Relaxed point defects in AgZn3InS5 (P1)

Each is one defect in a periodic cell, named by the atoms that it adds and removes. Nearby atoms may have rearranged, and its site needn't be the most stable one. Unless it was free, the lattice is the bulk crystal's, which may come from another functional.

One S vacancy (Ag8In8S39Zn24), relaxed in r2SCAN:
79
Lattice="-6.4242 3.4016 9.8259 0.0182 6.8076 19.6503 -12.8342 20.3807 19.6654" pbc="T T T"
S -0.861 2.218 3.927
S -3.975 6.853 8.06
Ag -6.382 3.419 9.816
S -3.846 3.49 9.77
Zn -3.225 5.774 9.977
Zn -6.411 6.779 11.913
S -4.057 6.866 11.903
S -7.182 9.015 11.944
S -0.86 5.615 13.756
Zn -3.236 5.693 13.795
S -7.305 12.439 13.77
Zn -6.968 10.191 13.878
Zn -6.326 6.692 15.622
S -4.022 6.834 15.648
S -7.057 8.959 15.749
Ag -9.62 8.985 15.817
S -7.319 12.525 17.562
S -3.908 10.204 17.693
In -6.386 10.264 17.771
Zn -9.67 12.478 17.757
S -10.374 17.066 17.896
S -3.874 6.879 19.52
Zn -3.19 9.109 19.643
Ag -12.735 13.622 19.639
Ag -6.435 13.589 19.707
Zn -9.648 15.863 19.746
S -7.297 9.193 19.799
S -10.232 13.627 19.756
S -4.076 10.126 21.626
Zn -6.487 10.206 21.735
Zn -12.861 16.952 21.703
S -7.164 12.411 21.809
S -10.485 16.818 21.766
S -13.569 19.176 21.782
In -9.689 12.779 22.139
Zn -3.211 9.065 23.627
Zn -6.346 13.566 23.638
S -7.236 15.758 23.602
Zn -12.843 20.399 23.639
Zn -9.598 15.493 23.674
Ag -9.853 12.874 24.9
S -4.095 10.041 25.52
Zn -6.419 10.172 25.454
S -7.19 12.41 25.492
S -10.491 16.674 25.457
Zn -12.796 16.908 25.503
S -13.492 19.155 25.517
Ag -16.044 19.192 25.614
Zn -9.626 15.844 27.436
S -7.292 15.926 27.403
S -13.714 22.714 27.354
In -6.43 13.613 27.521
In -12.832 20.418 27.548
Zn -16.064 22.689 27.467
S -10.355 20.488 27.634
S -10.311 17.087 29.322
Zn -9.626 19.33 29.517
Ag -12.824 23.768 29.498
S -7.286 12.62 29.627
S -13.724 19.4 29.616
In -9.655 15.88 31.37
S -10.494 20.324 31.51
In -16.06 22.615 31.49
Zn -12.891 20.353 31.565
S -13.582 22.576 31.623
S -10.434 17.075 33.383
S -16.928 23.887 33.414
Zn -9.668 19.284 33.506
Zn -12.842 23.808 33.468
Zn -12.804 20.313 35.319
S -13.507 22.565 35.338
S -10.491 20.219 35.436
Ag -16.063 22.474 35.403
Zn -16.049 26.132 37.207
S -13.709 26.124 37.2
In -12.827 23.826 37.359
S -13.717 22.789 39.434
In -16.027 26.08 41.249
S -16.914 27.277 43.207
